Relaxed structures: Pm-3m Pd3Sn(110) on R-3m Bi(0001)

4 cells of Pd3Sn(110) on 5 of Bi(0001), with [001] along [10-10]; the film is strained by +0.1% and −1.9% in the plane and +1.2% along its normal. The learned potential PET-MAD placed the film on the substrate, for up to three pairs of terminations. DFT then relaxed up to 6 Å on each side of the interface, with the rest of the substrate held and the rest of the film rigid, and the same atoms of each slab alone.

The strained slab of Pm-3m Pd3Sn(110) alone (60 Pd and 20 Sn atoms), relaxed in r2SCAN+rVV10:
80
Lattice="0 7.8353 0 -11.3092 -3.9176 0 0 0 25.6" pbc="T T F"
Pd -9.327 0.363 6.514
Pd -6.493 0.368 6.514
Pd -3.672 0.363 6.514
Pd -0.839 0.368 6.514
Pd -9.327 4.281 6.514
Pd -6.493 4.286 6.514
Pd -3.672 4.281 6.514
Pd -0.839 4.286 6.514
Sn -7.91 -1.593 7.748
Sn -7.91 2.325 7.748
Sn -2.256 2.325 7.748
Sn -2.256 6.242 7.748
Pd -10.738 -1.593 7.837
Pd -5.083 -1.593 7.837
Pd -10.738 2.325 7.837
Pd -5.083 2.325 7.837
Pd -9.329 0.367 9.241
Pd -6.493 0.365 9.24
Pd -3.675 0.367 9.241
Pd -0.838 0.365 9.24
Pd -9.329 4.285 9.241
Pd -6.493 4.282 9.24
Pd -3.675 4.285 9.241
Pd -0.838 4.282 9.24
Pd -7.911 -1.593 10.627
Pd -7.911 2.325 10.627
Pd -2.257 2.325 10.627
Pd -2.257 6.242 10.627
Sn -10.739 -1.593 10.652
Sn -5.084 -1.593 10.652
Sn -10.739 2.325 10.652
Sn -5.084 2.325 10.652
Pd -9.325 0.366 12.058
Pd -6.498 0.366 12.058
Pd -3.671 0.366 12.058
Pd -0.843 0.366 12.058
Pd -9.325 4.283 12.058
Pd -6.498 4.283 12.058
Pd -3.671 4.283 12.058
Pd -0.843 4.284 12.058
Pd -10.739 -1.593 13.487
Sn -7.911 -1.593 13.487
Pd -5.084 -1.593 13.487
Pd -10.739 2.325 13.487
Sn -7.911 2.325 13.487
Pd -5.084 2.325 13.487
Sn -2.257 2.325 13.487
Sn -2.257 6.242 13.487
Pd -9.324 0.366 14.909
Pd -6.496 0.366 14.91
Pd -3.67 0.366 14.909
Pd -0.841 0.366 14.91
Pd -9.324 4.284 14.909
Pd -6.496 4.284 14.91
Pd -3.67 4.284 14.909
Pd -0.841 4.284 14.91
Sn -10.737 -1.593 16.311
Pd -7.91 -1.592 16.308
Sn -5.083 -1.593 16.311
Sn -10.737 2.325 16.311
Pd -7.91 2.326 16.308
Sn -5.083 2.325 16.311
Pd -2.255 2.326 16.308
Pd -2.255 6.243 16.308
Pd -9.312 0.367 17.769
Pd -6.512 0.367 17.769
Pd -3.657 0.367 17.769
Pd -0.857 0.367 17.769
Pd -9.312 4.285 17.769
Pd -6.512 4.285 17.769
Pd -3.657 4.285 17.769
Pd -0.857 4.285 17.769
Pd -10.739 -1.593 19.066
Sn -7.912 -1.591 19.082
Pd -5.084 -1.593 19.066
Pd -10.739 2.325 19.066
Sn -7.912 2.326 19.082
Pd -5.084 2.325 19.066
Sn -2.258 2.326 19.082
Sn -2.258 6.244 19.082

The interface (30 Bi, 60 Pd and 20 Sn atoms), relaxed in r2SCAN+rVV10:
110
Lattice="0 7.8353 0 -11.3092 -3.9176 0 0 0 38.4" pbc="T T F"
Bi -6.792 -1.302 6.582
Bi -9.053 2.616 6.582
Bi -4.53 2.616 6.582
Bi -0.006 2.616 6.582
Bi -2.268 6.534 6.582
Bi -9.055 0.007 8.183
Bi -4.531 0.007 8.183
Bi -0.007 0.007 8.183
Bi -6.793 3.924 8.183
Bi -2.269 3.924 8.183
Bi -9.05 -2.613 10.73
Bi -6.788 1.305 10.73
Bi -2.265 1.305 10.73
Bi -4.527 5.223 10.73
Bi -0.003 5.223 10.73
Bi -9.044 2.609 12.33
Bi -4.53 2.599 12.344
Bi -6.782 -1.327 12.4
Bi -0.003 2.613 12.366
Bi -2.257 6.527 12.365
Bi -6.807 3.472 14.614
Bi -9.318 -2.544 15.143
Bi -9.409 0.582 15.117
Bi -4.395 0.381 15.224
Bi -4.223 5.147 15.233
Bi -11.281 3.008 15.5
Bi -7.109 1.165 17.145
Bi -1.752 1.167 17.274
Bi -1.696 4.901 17.445
Bi -7.199 5.001 17.528
Pd -10.215 1.203 17.737
Pd -10.216 -2.984 17.772
Pd -4.509 1.017 17.941
Pd -4.517 5.035 17.972
Pd -0.782 6.992 19.035
Pd -6.412 -0.793 19.125
Pd -0.674 2.991 19.102
Pd -6.369 2.986 19.186
Sn -9.225 -0.849 19.277
Sn -9.165 3.013 19.399
Sn -3.578 3.017 19.435
Sn -3.511 -0.871 19.461
Pd -10.593 -2.859 20.633
Pd -10.618 1.096 20.63
Pd -7.744 5.016 20.644
Pd -2.065 4.965 20.636
Pd -7.76 1.057 20.689
Pd -4.961 1.06 20.743
Pd -2.053 1.092 20.681
Pd -4.965 5.012 20.737
Pd -9.171 -0.89 22.08
Sn -6.349 -0.884 22.149
Pd -9.153 3.038 22.116
Sn -6.349 3.035 22.134
Pd -3.494 3.034 22.141
Sn -0.667 3.034 22.13
Sn -0.676 6.954 22.121
Pd -3.482 -0.889 22.152
Pd -10.564 -2.843 23.517
Pd -10.563 1.073 23.51
Pd -7.752 1.067 23.54
Pd -4.912 1.075 23.549
Pd -2.076 1.074 23.536
Pd -7.747 4.999 23.526
Pd -2.07 4.99 23.522
Pd -4.911 4.987 23.552
Sn -9.156 -0.886 24.955
Pd -6.328 -0.886 24.955
Sn -3.501 -0.886 24.955
Sn -9.156 3.031 24.955
Pd -6.328 3.031 24.955
Sn -3.501 3.031 24.955
Pd -0.674 3.031 24.955
Pd -0.674 6.949 24.955
Pd -10.569 -2.845 26.384
Pd -10.569 1.072 26.384
Pd -7.742 1.072 26.384
Pd -4.915 1.072 26.384
Pd -2.087 1.072 26.384
Pd -7.742 4.99 26.384
Pd -4.915 4.99 26.384
Pd -2.087 4.99 26.384
Pd -9.141 -0.886 27.804
Sn -6.345 -0.887 27.792
Pd -3.486 -0.886 27.804
Pd -9.141 3.032 27.804
Sn -6.345 3.031 27.792
Pd -3.486 3.032 27.804
Sn -0.691 3.031 27.792
Sn -0.691 6.948 27.792
Pd -10.602 -2.844 29.151
Pd -10.602 1.073 29.151
Pd -4.948 1.073 29.151
Pd -4.948 4.991 29.151
Pd -7.793 1.073 29.268
Pd -2.138 1.073 29.268
Pd -7.793 4.991 29.268
Pd -2.138 4.991 29.268
Pd -6.354 -0.885 30.564
Pd -6.354 3.033 30.564
Pd -0.699 3.033 30.564
Pd -0.699 6.95 30.564
Sn -9.097 -0.885 30.662
Sn -3.442 -0.885 30.662
Sn -9.097 3.032 30.662
Sn -3.442 3.032 30.662
Pd -10.45 -2.844 31.821
Pd -10.45 1.073 31.821
Pd -4.795 1.073 31.821
Pd -4.795 4.991 31.821

The strained slab of Pm-3m Pd3Sn(110) alone (60 Pd and 20 Sn atoms), relaxed in r2SCAN+rVV10:
80
Lattice="0 7.8353 0 -11.3092 -3.9176 0 0 0 26.88" pbc="T T F"
Pd -10.482 -2.844 6.584
Pd -10.482 1.074 6.584
Pd -4.827 1.074 6.584
Pd -4.827 4.991 6.584
Sn -9.111 -0.885 7.748
Sn -3.456 -0.885 7.748
Sn -9.111 3.033 7.748
Sn -3.456 3.033 7.748
Pd -6.373 -0.88 7.792
Pd -6.373 3.038 7.792
Pd -0.718 3.038 7.792
Pd -0.718 6.956 7.792
Pd -7.794 1.079 9.113
Pd -2.139 1.079 9.113
Pd -7.794 4.997 9.113
Pd -2.139 4.997 9.113
Pd -10.626 -2.843 9.238
Pd -10.626 1.074 9.238
Pd -4.971 1.075 9.238
Pd -4.971 4.992 9.238
Pd -9.156 -0.88 10.585
Sn -6.351 -0.881 10.602
Pd -3.501 -0.88 10.585
Pd -9.156 3.038 10.585
Sn -6.351 3.037 10.602
Pd -3.501 3.037 10.585
Sn -0.696 3.037 10.602
Sn -0.696 6.954 10.602
Pd -10.573 -2.84 12.028
Pd -10.573 1.078 12.028
Pd -7.744 1.078 12.007
Pd -4.918 1.078 12.028
Pd -2.089 1.078 12.007
Pd -7.744 4.996 12.007
Pd -4.918 4.995 12.028
Pd -2.089 4.996 12.007
Sn -9.169 -0.882 13.431
Pd -6.341 -0.882 13.431
Sn -3.514 -0.882 13.431
Sn -9.169 3.036 13.431
Pd -6.341 3.036 13.431
Sn -3.514 3.036 13.431
Pd -0.687 3.036 13.431
Pd -0.687 6.953 13.431
Pd -10.582 -2.841 14.86
Pd -10.582 1.077 14.86
Pd -7.755 1.077 14.86
Pd -4.928 1.077 14.86
Pd -2.1 1.077 14.86
Pd -7.755 4.995 14.86
Pd -4.928 4.995 14.86
Pd -2.1 4.995 14.86
Pd -9.154 -0.881 16.28
Sn -6.358 -0.882 16.269
Pd -3.499 -0.881 16.28
Pd -9.154 3.036 16.28
Sn -6.358 3.035 16.269
Pd -3.499 3.037 16.28
Sn -0.704 3.035 16.269
Sn -0.704 6.953 16.269
Pd -10.615 -2.84 17.627
Pd -10.615 1.078 17.627
Pd -4.961 1.078 17.627
Pd -4.961 4.996 17.627
Pd -7.806 1.078 17.744
Pd -2.151 1.078 17.744
Pd -7.806 4.996 17.744
Pd -2.151 4.996 17.744
Pd -6.367 -0.88 19.04
Pd -6.367 3.037 19.04
Pd -0.712 3.037 19.04
Pd -0.712 6.955 19.04
Sn -9.11 -0.88 19.138
Sn -3.455 -0.88 19.138
Sn -9.11 3.037 19.138
Sn -3.455 3.037 19.138
Pd -10.463 -2.84 20.298
Pd -10.463 1.078 20.298
Pd -4.809 1.078 20.298
Pd -4.809 4.996 20.298

The interface (30 Bi, 60 Pd and 20 Sn atoms), relaxed in r2SCAN+rVV10:
110
Lattice="0 7.8353 0 -11.3092 -3.9176 0 0 0 38.4" pbc="T T F"
Bi -6.792 -1.302 6.934
Bi -9.053 2.616 6.934
Bi -4.53 2.616 6.934
Bi -0.006 2.616 6.934
Bi -2.268 6.534 6.934
Bi -9.055 0.007 8.535
Bi -4.531 0.007 8.535
Bi -0.007 0.007 8.535
Bi -6.793 3.924 8.535
Bi -2.269 3.924 8.535
Bi -9.05 -2.613 11.082
Bi -6.788 1.305 11.082
Bi -2.265 1.305 11.082
Bi -4.527 5.223 11.082
Bi -0.003 5.223 11.082
Bi -11.293 -1.337 12.694
Bi -9.066 2.575 12.697
Bi -4.53 2.598 12.662
Bi -6.797 -1.315 12.753
Bi -2.255 6.512 12.751
Bi -6.802 3.876 14.939
Bi -2.259 3.881 14.933
Bi -9.172 0.095 15.035
Bi -11.189 -3.811 15.06
Bi -4.522 0.205 15.098
Bi -4.527 5.241 16.38
Bi -8.785 -2.535 16.735
Bi -0.249 5.285 16.721
Bi -6.948 1.258 16.825
Bi -2.118 1.262 16.835
Pd -7.402 3.308 18.679
Pd -1.72 3.31 18.689
Pd -7.403 -0.726 18.767
Pd -1.714 7.104 18.765
Sn -10.229 -0.657 19.003
Sn -4.556 -0.733 18.97
Sn -10.195 3.257 19.002
Sn -4.555 3.31 18.953
Pd -8.777 1.299 20.21
Pd -5.982 1.307 20.164
Pd -3.142 1.297 20.169
Pd -0.345 1.297 20.205
Pd -8.777 -2.636 20.279
Pd -6.006 5.194 20.258
Pd -3.113 5.194 20.266
Pd -0.346 5.21 20.277
Pd -10.215 -0.666 21.704
Sn -7.388 -0.65 21.711
Pd -4.565 -0.656 21.677
Sn -7.383 3.238 21.704
Pd -4.564 3.241 21.688
Sn -1.741 3.239 21.699
Pd -10.222 3.255 21.708
Sn -1.74 7.187 21.717
Pd -8.806 -2.619 23.114
Pd -8.803 1.3 23.098
Pd -5.975 1.291 23.086
Pd -3.153 1.297 23.088
Pd -0.327 1.302 23.098
Pd -5.975 5.218 23.107
Pd -3.156 5.217 23.108
Pd -0.322 5.211 23.114
Sn -10.219 -0.66 24.53
Pd -7.392 -0.66 24.53
Sn -4.564 -0.66 24.53
Sn -10.219 3.257 24.53
Pd -7.392 3.257 24.53
Sn -4.564 3.257 24.53
Pd -1.737 3.257 24.53
Pd -1.737 7.175 24.53
Pd -8.805 -2.619 25.959
Pd -8.805 1.298 25.959
Pd -5.978 1.298 25.959
Pd -3.151 1.298 25.959
Pd -0.323 1.298 25.959
Pd -5.978 5.216 25.959
Pd -3.151 5.216 25.959
Pd -0.323 5.216 25.959
Pd -10.218 -0.661 27.377
Sn -7.392 -0.661 27.372
Pd -4.563 -0.661 27.377
Pd -10.218 3.257 27.377
Sn -7.392 3.257 27.372
Pd -4.563 3.257 27.377
Sn -1.738 3.257 27.372
Sn -1.738 7.175 27.372
Pd -8.816 -2.618 28.759
Pd -8.816 1.299 28.759
Pd -5.971 1.299 28.755
Pd -3.161 1.299 28.759
Pd -0.316 1.299 28.755
Pd -5.971 5.217 28.755
Pd -3.161 5.217 28.759
Pd -0.316 5.217 28.755
Pd -7.39 -0.661 30.151
Pd -7.39 3.257 30.151
Pd -1.735 3.257 30.151
Pd -1.735 7.174 30.151
Sn -10.217 -0.661 30.293
Sn -4.562 -0.661 30.293
Sn -10.217 3.257 30.293
Sn -4.562 3.257 30.293
Pd -8.8 -2.621 31.5
Pd -8.8 1.297 31.5
Pd -5.975 1.298 31.496
Pd -3.145 1.297 31.5
Pd -0.321 1.298 31.496
Pd -5.975 5.215 31.496
Pd -3.145 5.215 31.5
Pd -0.321 5.215 31.496

The strained slab of Pm-3m Pd3Sn(110) alone (60 Pd and 20 Sn atoms), relaxed in r2SCAN+rVV10:
80
Lattice="0 7.8353 0 -11.3092 -3.9176 0 0 0 25.6" pbc="T T F"
Sn -10.218 -0.647 6.526
Pd -7.391 -0.647 6.513
Sn -4.564 -0.647 6.526
Sn -10.218 3.271 6.526
Pd -7.391 3.271 6.513
Sn -4.564 3.271 6.526
Pd -1.736 3.27 6.513
Pd -1.736 7.188 6.513
Pd -8.811 -2.603 7.814
Pd -8.811 1.315 7.814
Pd -5.97 1.309 7.814
Pd -3.157 1.315 7.814
Pd -0.316 1.309 7.814
Pd -5.97 5.226 7.814
Pd -3.157 5.232 7.814
Pd -0.316 5.226 7.814
Pd -10.218 -0.647 9.288
Sn -7.391 -0.647 9.283
Pd -4.563 -0.647 9.288
Pd -10.218 3.27 9.288
Sn -7.391 3.27 9.283
Pd -4.563 3.27 9.288
Sn -1.736 3.27 9.283
Sn -1.736 7.188 9.283
Pd -8.802 -2.604 10.689
Pd -8.802 1.313 10.689
Pd -5.98 1.309 10.689
Pd -3.147 1.313 10.689
Pd -0.325 1.31 10.689
Pd -5.98 5.227 10.689
Pd -3.147 5.231 10.689
Pd -0.325 5.227 10.689
Sn -10.218 -0.648 12.113
Pd -7.391 -0.648 12.113
Sn -4.563 -0.648 12.113
Sn -10.218 3.27 12.113
Pd -7.391 3.27 12.113
Sn -4.563 3.27 12.113
Pd -1.736 3.27 12.113
Pd -1.736 7.188 12.113
Pd -8.804 -2.606 13.542
Pd -8.804 1.311 13.542
Pd -5.977 1.311 13.542
Pd -3.15 1.311 13.542
Pd -0.322 1.311 13.542
Pd -5.977 5.229 13.542
Pd -3.15 5.229 13.542
Pd -0.322 5.229 13.542
Pd -10.217 -0.648 14.96
Sn -7.391 -0.648 14.955
Pd -4.562 -0.648 14.96
Pd -10.217 3.27 14.96
Sn -7.391 3.27 14.955
Pd -4.562 3.27 14.96
Sn -1.737 3.27 14.955
Sn -1.737 7.188 14.955
Pd -8.815 -2.606 16.342
Pd -8.815 1.312 16.342
Pd -5.97 1.312 16.337
Pd -3.16 1.312 16.342
Pd -0.315 1.312 16.337
Pd -5.97 5.23 16.337
Pd -3.16 5.23 16.342
Pd -0.315 5.23 16.337
Pd -7.389 -0.648 17.734
Pd -7.389 3.27 17.734
Pd -1.734 3.27 17.734
Pd -1.734 7.187 17.734
Sn -10.216 -0.648 17.876
Sn -4.561 -0.648 17.876
Sn -10.216 3.27 17.876
Sn -4.561 3.27 17.876
Pd -8.799 -2.608 19.082
Pd -8.799 1.31 19.082
Pd -5.974 1.31 19.078
Pd -3.144 1.31 19.082
Pd -0.32 1.31 19.078
Pd -5.974 5.228 19.078
Pd -3.144 5.227 19.082
Pd -0.32 5.228 19.078
